Relaxed structures from a DFT study of a C dangling bond (backed by three Si, a C adatom on the hollow site) near the interface of SiO2 on the polar faces of 4H-SiC (model 4)

They can include metastable forms and reference structures, such as a clean host or a free molecule. Learned potentials proposed many of the starting structures, and made any amorphous part.

A periodic cell (C92H7O62Si118, charge +1), relaxed in HSE06:
279
Lattice="11.0972 0 0 -0.4268 11.089 0 -0.2095 -0.4619 25.8273" pbc="T T T"
C 10.213 9.21 0.564
C 1.643 0.391 0.731
C 9.737 1.122 0.734
C 6.708 1.917 0.702
C 0.761 3.329 0.726
C 8.883 4.122 0.66
C 7.174 9.96 0.678
C 3.768 2.572 0.849
C 5.921 4.713 0.822
C 2.944 5.532 0.796
C -0.042 6.28 0.779
C 8.046 7.028 0.809
C 5.069 7.734 0.845
C 2.184 8.562 0.776
C 4.179 10.663 0.764
Si 6.316 0.149 1.265
Si 8.449 2.372 1.306
Si 1.681 6.79 1.321
Si 9.77 7.519 1.322
Si 0.803 9.743 1.322
Si 8.918 10.455 1.262
Si 3.348 0.839 1.392
Si 0.349 1.607 1.357
Si 2.477 3.815 1.369
Si 10.593 4.569 1.353
Si 7.626 5.302 1.389
Si 4.645 6.002 1.376
Si 6.77 8.238 1.392
Si 5.444 3.055 1.532
Si 3.841 8.969 1.532
C 6.353 0.125 3.205
C 0.365 1.597 3.247
C 8.472 2.348 3.222
C 10.604 4.556 3.249
C 1.665 6.789 3.235
C 9.767 7.522 3.231
C 0.796 9.722 3.228
C 8.913 10.458 3.19
C 3.356 0.844 3.282
C 2.491 3.81 3.27
C 7.626 5.291 3.279
C 4.658 6.014 3.279
C 6.778 8.255 3.278
C 5.479 3.057 3.367
C 3.811 8.983 3.366
Si 9.751 1.101 3.842
Si 1.643 0.359 3.871
Si 6.783 1.83 3.889
Si 3.76 2.571 3.918
Si 0.784 3.322 3.874
Si 8.906 4.059 3.878
Si 5.927 4.796 3.919
Si 2.934 5.54 3.87
Si -0.051 6.289 3.852
Si 8.064 7.023 3.878
Si 5.088 7.739 3.92
Si 2.077 8.497 3.891
Si 10.185 9.237 3.854
Si 7.205 9.984 3.851
Si 4.232 10.725 3.9
C 9.754 1.099 5.747
C 1.648 0.361 5.764
C 6.783 1.833 5.781
C 3.777 2.574 5.795
C 0.789 3.316 5.764
C 8.908 4.052 5.77
C 5.928 4.796 5.796
C 2.933 5.539 5.761
C -0.055 6.28 5.751
C 8.059 7.017 5.77
C 5.079 7.75 5.797
C 2.075 8.499 5.776
C 10.185 9.24 5.752
C 7.204 9.982 5.754
C 4.227 10.721 5.785
Si 8.058 0.606 6.402
Si 5.074 1.349 6.412
Si 2.068 2.089 6.396
Si 10.184 2.82 6.394
Si 7.208 3.559 6.409
Si 4.212 4.305 6.393
Si 1.223 5.043 6.374
Si 9.337 5.779 6.383
Si 6.353 6.52 6.411
Si 3.361 7.262 6.392
Si 0.366 8.005 6.384
Si 8.479 8.747 6.382
Si 5.503 9.484 6.404
Si 2.511 10.226 6.391
Si 10.609 10.964 6.381
C -0.057 -0.119 8.282
C 8.056 0.607 8.304
C 5.077 1.344 8.31
C 2.075 2.095 8.288
C 10.186 2.817 8.303
C 7.209 3.559 8.309
C 4.217 4.299 8.278
C 1.225 5.04 8.265
C 9.332 5.777 8.281
C 6.343 6.519 8.3
C 3.362 7.259 8.285
C 0.367 8.005 8.285
C 8.477 8.745 8.283
C 5.502 9.484 8.308
C 2.514 10.226 8.288
Si 1.658 0.372 8.891
Si 9.755 1.094 8.93
Si 6.782 1.839 8.936
Si 3.789 2.577 8.893
Si 0.795 3.326 8.908
Si 8.917 4.054 8.924
Si 5.919 4.787 8.907
Si 2.935 5.524 8.877
Si -0.054 6.265 8.874
Si 8.05 7.013 8.888
Si 5.066 7.758 8.912
Si 2.086 8.496 8.883
Si 10.182 9.25 8.884
Si 7.209 9.977 8.928
Si 4.219 10.709 8.931
C 1.665 0.38 10.777
C 9.749 1.091 10.844
C 6.782 1.841 10.838
C 3.793 2.57 10.768
C 0.796 3.33 10.81
C 8.921 4.059 10.834
C 5.913 4.781 10.794
C 2.939 5.509 10.757
C -0.048 6.262 10.758
C 8.046 7.011 10.771
C 5.065 7.759 10.812
C 2.088 8.491 10.773
C 10.187 9.255 10.775
C 7.209 9.979 10.837
C 4.217 10.704 10.844
Si 1.667 6.749 11.334
Si 9.774 7.511 11.31
Si 0.811 9.739 11.349
Si 3.372 0.877 11.432
Si 0.369 1.598 11.406
Si 5.472 3.055 11.441
Si 2.527 3.779 11.41
Si 7.614 5.282 11.409
Si 4.631 6.022 11.39
Si 6.781 8.251 11.425
Si 6.355 0.121 11.475
Si 8.483 2.341 11.484
Si 10.626 4.563 11.465
Si 3.778 8.975 11.457
Si 8.907 10.452 11.494
C 1.705 6.694 13.202
C 9.768 7.508 13.151
C 0.849 9.782 13.223
C 0.355 1.598 13.264
C 2.646 3.655 13.314
C 7.575 5.272 13.293
C 4.608 6.026 13.261
C 6.792 8.244 13.316
C 6.354 0.124 13.377
C 3.409 1.033 13.352
C 8.466 2.356 13.409
C 5.309 3.006 13.359
C 3.77 8.979 13.437
C 10.653 4.573 13.474
C 8.904 10.428 13.532
C 3.785 2.572 13.777
Si 8.095 7.005 13.823
Si 1.679 0.431 13.883
Si 5.82 4.768 13.89
Si 2.957 5.439 13.884
Si -0.009 6.381 13.853
Si 5.111 7.695 13.924
Si 1.998 8.436 13.861
Si 10.289 9.159 13.883
Si 9.782 1.119 14
Si 6.732 1.863 14.013
Si 0.877 3.263 13.956
Si 8.858 4.104 14.017
Si 4.201 10.767 13.97
Si 7.121 9.938 14.068
H 3.768 2.587 14.869
C 0.387 7.983 14.982
O 8.464 6.981 15.42
O 1.492 0.442 15.52
O 5.661 4.897 15.514
O 2.821 5.431 15.504
O 5.382 7.495 15.533
O 10.057 1.205 15.626
O 6.92 1.931 15.637
O 0.883 3.011 15.593
O 8.625 4.358 15.634
O 4.237 10.656 15.605
O 6.745 9.859 15.686
Si 0.464 1.538 16.182
Si 8.473 5.75 16.485
Si 5.617 6.2 16.499
Si 5.431 10.211 16.621
Si 2.898 5.512 17.119
Si 6.701 1.858 17.239
O 7.056 6.025 17.273
O 9.808 5.759 17.371
O 1.447 6.148 17.488
O 4.311 6.273 17.453
O 6.23 0.364 17.561
O 5.49 2.867 17.561
O 0.56 1.468 17.762
O 4.845 9.202 17.761
O 3.181 4.132 17.905
O 7.985 2.035 18.217
Si -0.012 6.248 18.218
O -0.353 7.8 18.528
Si 4.454 3.44 18.656
O 10.491 10.4 19.129
Si 0.228 0.888 19.233
Si 4.564 9.627 19.321
O 3.925 -0.254 19.47
O 3.733 2.293 19.479
O 0.059 5.273 19.523
Si -0.03 8.968 19.602
O 5.393 4.316 19.663
O 10.097 1.785 19.799
Si 8.478 1.973 19.781
O 1.569 9.015 19.751
O 5.949 9.994 20.004
O 1.576 0.954 20.122
Si 3.195 0.983 20.202
O 2.244 6.479 20.224
O 4.01 8.373 20.185
O 7.909 3.383 20.383
Si 2.512 8.031 20.622
O 7.934 0.763 20.724
Si 1.077 5.471 20.75
Si 6.432 3.9 20.852
O 8.242 9.287 20.947
O 10.553 8.486 21.057
Si 7.049 10.348 21.092
O 1.786 4.168 21.399
O 5.794 2.613 21.584
O 8.564 6.761 21.735
O 3.64 1.104 21.763
Si 9.145 8.268 21.798
O 6.54 5.152 21.863
O 0.377 6.193 22.017
O 2.128 8.215 22.197
Si 4.568 2.186 22.52
O 6.531 10.07 22.607
Si 7.479 6.112 22.753
O 3.783 3.538 22.93
Si 2.428 4.377 22.894
Si 1.371 7.028 23.018
O 2.585 5.955 23.295
O 6.628 7.382 23.382
O 9.199 8.574 23.401
Si 6.237 8.947 23.743
O 5.197 1.577 23.89
O 8.218 5.177 23.896
O 4.633 9.033 23.976
O 0.973 1.426 24.134
O 7.653 2.553 24.072
O 10.119 3.273 24.113
O 1.48 3.91 24.088
O -0.013 10.058 24.095
O 2.968 -0.341 24.172
O 0.329 7.467 24.175
Si 10.377 8.68 24.519
Si 8.647 3.741 24.591
Si 1.47 0.006 24.702
Si 0.467 2.848 24.704
Si 6.268 2.287 24.877
Si 3.46 9.625 24.901
O 7.03 9.454 25.066
O 2.447 8.335 25.235
O 5.745 3.841 25.25
H 9.537 0.674 25.462
H 2.766 5.077 25.533
H -0.251 5.807 25.513
H 7.799 6.558 25.545
H 3.629 2.119 25.584
H 4.797 7.283 25.58

A periodic cell (C92H7O62Si118, net moment 1 μB), relaxed in HSE06:
279
Lattice="11.0972 0 0 -0.4268 11.089 0 -0.2095 -0.4619 25.8273" pbc="T T T"
C 10.213 9.21 0.565
C 1.644 0.391 0.732
C 9.736 1.122 0.735
C 6.708 1.916 0.702
C 0.76 3.329 0.727
C 8.882 4.122 0.661
C 7.174 9.96 0.681
C 3.768 2.571 0.85
C 5.92 4.712 0.823
C 2.944 5.531 0.796
C -0.042 6.28 0.779
C 8.046 7.029 0.809
C 5.069 7.734 0.846
C 2.184 8.561 0.777
C 4.179 10.662 0.764
Si 6.316 0.148 1.269
Si 8.448 2.372 1.31
Si 1.681 6.789 1.324
Si 9.77 7.519 1.325
Si 0.803 9.743 1.326
Si 8.918 10.455 1.266
Si 3.348 0.838 1.395
Si 0.349 1.607 1.361
Si 2.478 3.815 1.373
Si 10.593 4.569 1.356
Si 7.625 5.302 1.393
Si 4.645 6.002 1.38
Si 6.77 8.238 1.397
Si 5.444 3.054 1.535
Si 3.841 8.968 1.535
C 6.352 0.125 3.206
C 0.365 1.596 3.248
C 8.472 2.347 3.223
C 10.604 4.556 3.249
C 1.664 6.789 3.235
C 9.766 7.522 3.231
C 0.796 9.722 3.228
C 8.913 10.458 3.191
C 3.356 0.843 3.282
C 2.491 3.81 3.27
C 7.626 5.291 3.279
C 4.658 6.014 3.279
C 6.778 8.255 3.279
C 5.479 3.057 3.367
C 3.811 8.983 3.366
Si 9.751 1.101 3.848
Si 1.643 0.359 3.877
Si 6.782 1.83 3.895
Si 3.76 2.57 3.922
Si 0.784 3.322 3.88
Si 8.905 4.059 3.884
Si 5.927 4.795 3.924
Si 2.934 5.54 3.876
Si -0.051 6.289 3.858
Si 8.064 7.022 3.884
Si 5.088 7.739 3.926
Si 2.077 8.496 3.896
Si 10.185 9.237 3.86
Si 7.205 9.983 3.857
Si 4.232 10.724 3.905
C 9.754 1.099 5.748
C 1.647 0.361 5.764
C 6.783 1.833 5.782
C 3.777 2.574 5.794
C 0.788 3.317 5.763
C 8.908 4.052 5.77
C 5.928 4.796 5.795
C 2.932 5.539 5.761
C -0.056 6.28 5.75
C 8.058 7.017 5.771
C 5.077 7.75 5.797
C 2.074 8.499 5.775
C 10.185 9.24 5.752
C 7.203 9.982 5.755
C 4.226 10.721 5.785
Si 8.058 0.606 6.41
Si 5.074 1.348 6.42
Si 2.067 2.09 6.402
Si 10.184 2.819 6.402
Si 7.208 3.559 6.415
Si 4.212 4.304 6.397
Si 1.222 5.044 6.381
Si 9.337 5.779 6.391
Si 6.351 6.52 6.416
Si 3.36 7.263 6.399
Si 0.365 8.005 6.392
Si 8.479 8.747 6.39
Si 5.503 9.484 6.412
Si 2.511 10.226 6.399
Si 10.609 10.963 6.389
C -0.057 -0.12 8.282
C 8.057 0.606 8.307
C 5.077 1.342 8.311
C 2.074 2.097 8.286
C 10.186 2.817 8.305
C 7.21 3.559 8.31
C 4.218 4.298 8.275
C 1.224 5.041 8.265
C 9.332 5.776 8.281
C 6.34 6.519 8.298
C 3.36 7.26 8.284
C 0.365 8.006 8.285
C 8.476 8.745 8.283
C 5.502 9.483 8.31
C 2.513 10.226 8.288
Si 1.657 0.375 8.898
Si 9.755 1.092 8.942
Si 6.782 1.838 8.944
Si 3.789 2.577 8.898
Si 0.794 3.329 8.918
Si 8.919 4.055 8.935
Si 5.918 4.787 8.912
Si 2.936 5.524 8.883
Si -0.055 6.266 8.887
Si 8.046 7.012 8.894
Si 5.063 7.758 8.922
Si 2.083 8.496 8.897
Si 10.182 9.249 8.899
Si 7.21 9.976 8.94
Si 4.217 10.707 8.942
C 2.94 5.508 10.749
C 1.664 0.385 10.769
C 9.749 1.087 10.848
C 6.782 1.84 10.84
C 3.794 2.57 10.767
C 0.795 3.335 10.812
C 8.924 4.059 10.838
C 5.912 4.78 10.794
C -0.049 6.264 10.759
C 8.04 7.01 10.762
C 5.059 7.76 10.813
C 2.084 8.491 10.774
C 10.187 9.254 10.777
C 7.211 9.978 10.841
C 4.215 10.7 10.847
Si 9.766 7.51 11.327
Si 3.369 0.876 11.434
Si 0.37 1.601 11.411
Si 5.472 3.054 11.443
Si 2.527 3.781 11.413
Si 7.615 5.283 11.412
Si 4.628 6.022 11.393
Si 1.669 6.745 11.352
Si 6.777 8.249 11.428
Si 0.812 9.747 11.367
Si 6.355 0.116 11.482
Si 8.487 2.341 11.491
Si 10.629 4.576 11.49
Si 3.765 8.971 11.481
Si 8.915 10.443 11.52
C 9.754 7.504 13.145
C 1.712 6.683 13.195
C 0.855 9.8 13.214
C 3.41 1.034 13.35
C 0.355 1.607 13.266
C 2.646 3.654 13.312
C 7.575 5.269 13.291
C 4.61 6.024 13.261
C 6.783 8.242 13.316
C 6.353 0.12 13.38
C 8.469 2.355 13.412
C 5.311 3.006 13.359
C 10.658 4.597 13.485
C 3.744 8.971 13.451
C 8.921 10.412 13.543
C 3.784 2.57 13.773
Si 8.099 7.009 13.813
Si 1.677 0.424 13.871
Si 5.823 4.769 13.886
Si 2.947 5.447 13.871
Si 0.006 6.45 13.908
Si 5.096 7.702 13.923
Si 1.927 8.42 13.92
Si 10.342 9.109 13.938
Si 9.785 1.106 13.999
Si 6.734 1.86 14.007
Si 0.869 3.278 13.954
Si 8.872 4.111 14.014
Si 4.193 10.753 13.968
Si 7.135 9.934 14.063
H 3.766 2.586 14.865
C 0.39 7.987 15.073
O 8.426 6.982 15.42
O 1.506 0.458 15.515
O 5.666 4.895 15.513
O 2.83 5.417 15.5
O 5.373 7.495 15.536
O 10.061 1.206 15.628
O 6.92 1.926 15.636
O 0.881 3.022 15.596
O 8.623 4.359 15.635
O 4.242 10.664 15.608
O 6.751 9.856 15.686
Si 0.471 1.542 16.169
Si 8.465 5.753 16.478
Si 5.617 6.2 16.493
Si 5.437 10.207 16.611
Si 2.901 5.504 17.107
Si 6.707 1.848 17.233
O 7.05 6.018 17.281
O 9.794 5.764 17.378
O 1.456 6.129 17.508
O 4.314 6.263 17.456
O 6.238 0.355 17.564
O 5.5 2.858 17.57
O 0.566 1.469 17.755
O 4.853 9.201 17.762
O 3.188 4.124 17.902
O 7.989 2.028 18.219
Si -0.013 6.248 18.201
O -0.353 7.793 18.549
Si 4.46 3.441 18.651
O 10.493 10.403 19.135
Si 0.234 0.891 19.221
Si 4.564 9.632 19.312
O 3.922 -0.25 19.462
O 3.744 2.301 19.493
O 0.054 5.278 19.52
Si -0.029 8.969 19.602
O 5.397 4.317 19.665
O 10.104 1.786 19.799
Si 8.485 1.97 19.777
O 1.57 9.02 19.76
O 5.938 10.01 20.015
O 1.579 0.96 20.119
Si 3.197 0.985 20.196
O 2.251 6.481 20.234
O 4.013 8.381 20.186
O 7.913 3.377 20.387
Si 2.516 8.034 20.621
O 7.948 0.761 20.73
Si 1.073 5.476 20.741
Si 6.437 3.899 20.849
O 8.229 9.274 20.948
O 10.555 8.505 21.068
Si 7.048 10.349 21.093
O 1.778 4.171 21.398
O 5.798 2.616 21.59
O 8.575 6.759 21.741
O 3.643 1.1 21.762
Si 9.147 8.27 21.799
O 6.547 5.152 21.862
O 0.376 6.198 22.012
O 2.134 8.218 22.201
Si 4.566 2.186 22.516
O 6.535 10.074 22.613
Si 7.484 6.111 22.752
O 3.775 3.536 22.926
Si 2.421 4.378 22.889
Si 1.371 7.03 23.013
O 2.582 5.954 23.295
O 6.63 7.382 23.38
O 9.196 8.579 23.404
Si 6.239 8.947 23.744
O 5.193 1.58 23.891
O 8.22 5.175 23.898
O 4.635 9.032 23.977
O 0.976 1.426 24.136
O 7.651 2.553 24.073
O 10.117 3.267 24.114
O 1.474 3.911 24.085
O -0.014 10.06 24.096
O 2.969 -0.343 24.172
O 0.328 7.47 24.172
Si 10.376 8.681 24.52
Si 8.646 3.739 24.594
Si 1.471 0.005 24.705
Si 0.467 2.847 24.706
Si 6.265 2.288 24.878
Si 3.461 9.624 24.902
O 7.03 9.451 25.069
O 2.447 8.335 25.235
O 5.744 3.842 25.25
H 9.537 0.673 25.463
H 2.766 5.077 25.533
H -0.251 5.807 25.513
H 7.797 6.559 25.546
H 3.628 2.118 25.585
H 4.799 7.282 25.581

A periodic cell (C92H7O62Si118, charge -1), relaxed in HSE06:
279
Lattice="11.0972 0 0 -0.4268 11.089 0 -0.2095 -0.4619 25.8273" pbc="T T T"
C 10.213 9.21 0.563
C 1.644 0.39 0.732
C 9.736 1.121 0.733
C 6.706 1.916 0.7
C 0.76 3.329 0.725
C 8.881 4.121 0.66
C 7.174 9.96 0.682
C 3.768 2.571 0.848
C 5.92 4.712 0.823
C 2.944 5.531 0.794
C -0.042 6.28 0.777
C 8.045 7.028 0.808
C 5.068 7.734 0.844
C 2.184 8.561 0.777
C 4.179 10.662 0.763
Si 6.316 0.148 1.271
Si 8.447 2.371 1.311
Si 1.681 6.788 1.325
Si 9.769 7.519 1.326
Si 0.803 9.742 1.327
Si 8.918 10.454 1.268
Si 3.348 0.838 1.397
Si 0.349 1.606 1.362
Si 2.477 3.815 1.374
Si 10.592 4.569 1.357
Si 7.625 5.302 1.394
Si 4.644 6.002 1.381
Si 6.77 8.237 1.399
Si 5.444 3.054 1.536
Si 3.84 8.968 1.536
C 6.352 0.125 3.205
C 0.364 1.596 3.246
C 8.471 2.347 3.221
C 10.603 4.555 3.246
C 1.664 6.788 3.233
C 9.766 7.522 3.229
C 0.795 9.722 3.226
C 8.912 10.457 3.19
C 3.355 0.842 3.28
C 2.49 3.809 3.268
C 7.625 5.291 3.277
C 4.657 6.013 3.277
C 6.777 8.254 3.278
C 5.478 3.056 3.365
C 3.81 8.983 3.365
Si 1.642 0.358 3.88
Si 9.75 1.1 3.851
Si 6.782 1.829 3.898
Si 3.76 2.569 3.925
Si 0.783 3.321 3.882
Si 8.905 4.058 3.886
Si 5.927 4.795 3.926
Si 2.933 5.539 3.878
Si -0.052 6.289 3.86
Si 8.063 7.022 3.886
Si 5.087 7.739 3.929
Si 2.076 8.496 3.898
Si 10.184 9.236 3.862
Si 7.204 9.983 3.86
Si 4.231 10.723 3.909
C 9.753 1.098 5.746
C -0.056 6.28 5.747
C 10.184 9.239 5.749
C 1.647 0.36 5.762
C 6.783 1.832 5.781
C 3.777 2.572 5.791
C 0.787 3.316 5.761
C 8.908 4.051 5.768
C 5.928 4.795 5.792
C 2.932 5.538 5.758
C 8.057 7.016 5.768
C 5.077 7.75 5.794
C 2.072 8.498 5.773
C 7.203 9.981 5.753
C 4.226 10.72 5.784
Si 8.058 0.605 6.415
Si 5.073 1.346 6.424
Si 2.067 2.089 6.405
Si 10.183 2.818 6.407
Si 7.208 3.558 6.419
Si 4.212 4.303 6.399
Si 1.221 5.043 6.385
Si 9.336 5.778 6.395
Si 6.35 6.519 6.419
Si 3.359 7.262 6.403
Si 0.364 8.005 6.397
Si 8.479 8.746 6.394
Si 5.503 9.483 6.417
Si 2.51 10.224 6.403
Si 10.608 10.962 6.393
C -0.058 -0.121 8.28
C 8.056 0.605 8.305
C 5.076 1.34 8.31
C 2.073 2.097 8.283
C 10.185 2.815 8.303
C 7.21 3.557 8.308
C 4.218 4.296 8.27
C 1.223 5.04 8.262
C 9.331 5.775 8.278
C 6.337 6.517 8.294
C 3.358 7.26 8.281
C 0.364 8.005 8.282
C 8.476 8.744 8.281
C 5.502 9.482 8.309
C 2.512 10.224 8.287
Si 1.656 0.374 8.902
Si 6.782 1.836 8.949
Si 3.788 2.576 8.902
Si 0.794 3.329 8.924
Si 8.92 4.054 8.941
Si 5.918 4.786 8.915
Si 2.935 5.522 8.886
Si -0.056 6.266 8.895
Si 8.044 7.011 8.897
Si 5.06 7.757 8.928
Si 2.081 8.495 8.907
Si 10.182 9.247 8.908
Si 7.211 9.974 8.947
Si 4.215 10.704 8.949
Si 9.756 1.09 8.95
C 2.941 5.506 10.742
C 1.663 0.385 10.764
C 9.749 1.084 10.848
C 6.783 1.837 10.839
C 3.794 2.568 10.764
C 0.793 3.337 10.811
C 8.926 4.058 10.835
C 5.912 4.778 10.79
C -0.05 6.265 10.756
C 8.036 7.008 10.755
C 5.054 7.759 10.811
C 2.081 8.49 10.774
C 10.187 9.252 10.777
C 7.213 9.976 10.84
C 4.214 10.696 10.846
Si 9.763 7.508 11.338
Si 3.368 0.873 11.437
Si 0.37 1.602 11.416
Si 5.472 3.053 11.444
Si 2.526 3.781 11.415
Si 7.615 5.282 11.412
Si 4.626 6.02 11.395
Si 1.668 6.742 11.365
Si 6.774 8.247 11.431
Si 0.811 9.747 11.383
Si 6.354 0.112 11.485
Si 8.489 2.34 11.495
Si 10.63 4.582 11.508
Si 3.756 8.967 11.501
Si 8.919 10.436 11.542
C 9.727 7.496 13.14
C 1.727 6.658 13.188
C 0.864 9.826 13.212
C 3.413 1.034 13.346
C 0.354 1.614 13.267
C 2.649 3.648 13.309
C 7.573 5.262 13.285
C 4.614 6.02 13.259
C 6.772 8.241 13.312
C 6.351 0.117 13.38
C 8.47 2.355 13.412
C 5.313 3.004 13.356
C 10.66 4.61 13.481
C 3.73 8.965 13.452
C 8.928 10.403 13.54
C 3.785 2.565 13.768
Si 8.093 7.009 13.803
Si 1.678 0.427 13.865
Si 0.858 3.292 13.949
Si 5.827 4.768 13.88
Si 2.945 5.443 13.862
Si 0.024 6.524 13.947
Si 5.081 7.708 13.92
Si 9.787 1.092 13.993
Si 6.737 1.856 14
Si 8.885 4.117 14.007
Si 1.847 8.396 13.97
Si 10.4 9.051 13.984
Si 4.186 10.738 13.962
Si 7.147 9.932 14.053
H 3.767 2.581 14.859
C 0.39 7.98 15.077
O 8.373 6.98 15.418
O 1.527 0.489 15.512
O 5.677 4.893 15.509
O 2.849 5.39 15.496
O 5.365 7.495 15.535
O 10.063 1.205 15.626
O 6.921 1.922 15.634
O 0.867 3.04 15.595
O 8.626 4.359 15.631
O 4.247 10.669 15.607
O 6.757 9.855 15.682
Si 0.473 1.554 16.155
Si 8.458 5.756 16.468
Si 5.622 6.199 16.486
Si 5.443 10.204 16.598
Si 2.908 5.499 17.096
Si 6.714 1.84 17.226
O 7.047 6.007 17.291
O 9.78 5.769 17.381
O 1.473 6.113 17.527
O 4.321 6.252 17.457
O 6.246 0.348 17.564
O 5.514 2.852 17.58
O 0.563 1.481 17.749
O 4.861 9.201 17.76
O 3.196 4.117 17.901
O 7.995 2.02 18.221
Si -0.011 6.262 18.169
Si 4.469 3.445 18.645
O -0.355 7.794 18.565
O 10.495 10.412 19.14
Si 0.238 0.9 19.209
Si 4.565 9.638 19.302
O 3.922 -0.245 19.456
O 3.76 2.31 19.506
O 0.051 5.294 19.506
Si -0.026 8.976 19.597
O 5.403 4.321 19.667
O 10.11 1.791 19.804
Si 8.492 1.969 19.773
O 1.573 9.029 19.765
O 5.932 10.022 20.021
O 1.583 0.972 20.113
Si 3.2 0.991 20.189
O 2.26 6.486 20.243
O 4.016 8.392 20.188
O 7.917 3.373 20.39
Si 2.519 8.041 20.618
O 7.957 0.761 20.736
Si 1.067 5.486 20.723
Si 6.441 3.9 20.845
O 8.22 9.267 20.946
O 10.559 8.528 21.075
Si 7.048 10.352 21.091
O 1.764 4.178 21.39
O 5.801 2.623 21.598
O 8.585 6.761 21.746
O 3.644 1.098 21.76
Si 9.152 8.276 21.796
O 6.556 5.153 21.861
O 0.373 6.206 22.002
O 2.138 8.223 22.201
Si 4.562 2.189 22.511
O 6.539 10.078 22.615
Si 7.491 6.112 22.75
O 3.763 3.537 22.919
Si 2.41 4.38 22.878
Si 1.368 7.034 23.002
O 2.575 5.955 23.292
O 6.634 7.383 23.378
O 9.194 8.585 23.403
Si 6.243 8.948 23.742
O 5.186 1.586 23.89
O 8.223 5.175 23.898
O 4.638 9.032 23.977
O 0.982 1.427 24.136
O 7.647 2.553 24.073
O 10.114 3.258 24.115
O 1.466 3.913 24.078
O -0.015 10.063 24.098
O 2.969 -0.345 24.172
O 0.328 7.473 24.166
Si 10.375 8.683 24.518
Si 8.645 3.737 24.595
Si 1.473 0.005 24.706
Si 0.467 2.846 24.706
Si 6.261 2.289 24.877
Si 3.463 9.622 24.903
O 7.031 9.451 25.069
O 5.742 3.844 25.249
O 2.448 8.333 25.234
H 9.536 0.672 25.462
H 2.766 5.076 25.531
H -0.251 5.808 25.51
H 7.796 6.559 25.545
H 3.627 2.117 25.584
H 4.798 7.282 25.58
